Relaxed surfaces of N4Fe3MnAu (R3m)

Miller indices refer to the conventional cell with roughly a = 3.1 Å, c = 38.7 Å. A slab's termination, or an adsorbate's site, needn't be the most stable one. Unless it was free, the lattice is the bulk crystal's, which may come from another functional.

A (0001) slab (2 Au, 6 Fe, 2 Mn and 8 N atoms), relaxed in r2SCAN with the first 10 atoms held:
18
Lattice="3.0418 0 0 0 5.3519 0 0 0 24.9322" pbc="T T F"
N 0 0.108 6.032
N 1.521 2.784 6.032
Fe 1.521 1.047 6.512
Fe 0 3.723 6.512
N 1.521 1.12 8.435
N 0 3.796 8.435
Fe 0 2.045 9.108
Fe 1.521 4.721 9.108
N 0 2.098 11.033
N 1.521 4.774 11.033
Fe 0 0.334 11.713
Fe 1.521 3.01 11.713
N 0 0.341 13.652
N 1.521 3.017 13.652
Mn 1.521 1.195 14.414
Mn 0 3.871 14.414
Au 0 2.074 16.557
Au 1.521 4.75 16.557

A (0001) slab with CO2H added as an adsorbate (4 Au, 1 C, 12 Fe, 1 H, 4 Mn, 16 N and 2 O atoms, net moment 0.4 μB), relaxed in r2SCAN with the first 16 atoms held:
40
Lattice="-6.0835 0 0 -3.0418 -5.3519 0 0 0 24.9322" pbc="T T F"
Au -6.084 -3.275 5.876
Au -3.042 -3.275 5.876
Au -4.563 -0.599 5.876
Au -1.521 -0.599 5.876
Mn -7.604 -4.157 8.018
Mn -4.563 -4.157 8.018
Mn -6.084 -1.481 8.018
Mn -3.042 -1.481 8.018
N -6.084 -5.011 8.78
N -3.042 -5.011 8.78
N -4.563 -2.335 8.78
N -1.521 -2.335 8.78
Fe -6.084 -5.017 10.72
Fe -3.042 -5.017 10.72
Fe -4.563 -2.341 10.72
Fe -1.521 -2.341 10.72
N -6.083 -3.248 11.415
N -3.042 -3.248 11.396
N -4.564 -0.575 11.406
N -1.519 -0.575 11.408
Fe -6.077 -3.279 13.337
Fe -3.041 -3.284 13.313
Fe -4.58 -0.634 13.324
Fe -1.504 -0.629 13.328
N -7.607 -4.22 13.971
N -4.55 -4.22 13.986
N -3.043 -1.532 14.006
N -6.085 -1.531 14.054
Fe -7.548 -4.262 15.879
Fe -4.596 -4.261 15.906
Fe -3.048 -1.595 15.898
Fe -6.096 -1.673 16.033
N -6.082 -5.271 16.387
N -1.622 -2.567 16.409
N -4.488 -2.548 16.406
N -3.014 -5.158 16.66
C -6.039 -0.007 18.058
H -2.7 -3.498 18.325
O -6.168 -1.131 18.503
O -2.832 -4.308 18.845

A (0001) slab (4 Au, 12 Fe, 4 Mn and 16 N atoms), relaxed in r2SCAN with the first 16 atoms held:
36
Lattice="-6.0835 0 0 -3.0418 -5.3519 0 0 0 24.9322" pbc="T T F"
Au -6.084 -3.275 5.876
Au -3.042 -3.275 5.876
Au -4.563 -0.599 5.876
Au -1.521 -0.599 5.876
Mn -7.604 -4.157 8.018
Mn -4.563 -4.157 8.018
Mn -6.084 -1.481 8.018
Mn -3.042 -1.481 8.018
N -6.084 -5.011 8.78
N -3.042 -5.011 8.78
N -4.563 -2.335 8.78
N -1.521 -2.335 8.78
Fe -6.084 -5.017 10.72
Fe -3.042 -5.017 10.72
Fe -4.563 -2.341 10.72
Fe -1.521 -2.341 10.72
N -6.083 -3.251 11.402
N -3.042 -3.252 11.4
N -4.563 -0.575 11.401
N -1.521 -0.575 11.402
Fe -6.083 -3.305 13.328
Fe -3.042 -3.302 13.324
Fe -4.564 -0.627 13.326
Fe -1.52 -0.627 13.326
N -7.606 -4.227 14.001
N -4.56 -4.227 14
N -6.084 -1.552 13.998
N -3.043 -1.551 14.001
Fe -7.605 -4.297 15.923
Fe -4.562 -4.298 15.925
Fe -6.084 -1.621 15.926
Fe -3.043 -1.621 15.918
N -6.086 -5.241 16.4
N -3.04 -5.23 16.411
N -4.553 -2.557 16.404
N -1.532 -2.559 16.402

A (0001) slab with CO2H added as an adsorbate (4 Au, 1 C, 12 Fe, 1 H, 4 Mn, 16 N and 2 O atoms, net moment 0.6 μB), relaxed in r2SCAN with the first 20 atoms held:
40
Lattice="-6.0835 0 0 -3.0418 -5.3519 0 0 0 24.9322" pbc="T T F"
N -6.084 -5.244 6.032
N -3.042 -5.244 6.032
N -4.563 -2.568 6.032
N -1.521 -2.568 6.032
Fe -7.604 -4.305 6.512
Fe -4.563 -4.305 6.512
Fe -6.084 -1.629 6.512
Fe -3.042 -1.629 6.512
N -7.604 -4.232 8.435
N -4.563 -4.232 8.435
N -6.084 -1.556 8.435
N -3.042 -1.556 8.435
Fe -6.084 -3.307 9.108
Fe -3.042 -3.307 9.108
Fe -4.563 -0.631 9.108
Fe -1.521 -0.631 9.108
N -6.084 -3.254 11.033
N -3.042 -3.254 11.033
N -4.563 -0.578 11.033
N -1.521 -0.578 11.033
Fe -6.084 -5.017 11.718
Fe -3.042 -5.017 11.718
Fe -4.563 -2.34 11.705
Fe -1.521 -2.34 11.699
N -4.563 -2.354 13.641
N -1.522 -2.37 13.628
N -6.097 -5.011 13.663
N -3.03 -5.011 13.663
Mn -4.564 -4.15 14.414
Mn -6.087 -1.504 14.407
Mn -3.04 -1.504 14.407
Mn -7.605 -4.122 14.458
Au -4.563 -0.577 16.476
Au -1.522 -0.627 16.485
Au -6.094 -3.319 16.569
Au -3.033 -3.319 16.569
O -5.699 -3.091 18.774
O -3.43 -3.092 18.774
C -4.564 -3.052 19.308
H -4.565 -2.967 20.409
